Relaxed crystal structures

PdGe2 (Pnnm), relaxed in PBEsol:
{"group": "Pnnm", "cell": {"a": 6.096, "b": 5.912, "c": 2.872}, "sites": [["Pd", "2a", 0, 0, 0], ["Ge", "4g", 0.3766, 0.1706, 0]]}

PdGe (P213), relaxed in r2SCAN:
{"group": "P2_13", "cell": {"a": 5.009}, "sites": [["Pd", "4a", 0.1572, 0.1572, 0.1572], ["Ge", "4a", 0.8381, 0.8381, 0.8381]]}

BaGe3 (P63/mmc), relaxed in PBEsol:
{"group": "P6_3/mmc", "cell": {"a": 6.734, "c": 5.01}, "sites": [["Ba", "2d", "1/3", "2/3", 0.75], ["Ge", "6h", 0.1289, 0.2578, 0.25]]}

BaPd2Ge2 (I4/mmm), relaxed in r2SCAN:
{"group": "I4/mmm", "cell": {"a": 4.447, "c": 11.276}, "sites": [["Ba", "2a", 0, 0, 0], ["Pd", "4d", 0, 0.5, 0.25], ["Ge", "4e", 0, 0, 0.3526]]}

PdGe2 (Pa-3), relaxed in r2SCAN:
{"group": "Pa-3", "cell": {"a": 6.068}, "sites": [["Pd", "4a", 0, 0, 0], ["Ge", "8c", 0.3798, 0.3798, 0.3798]]}
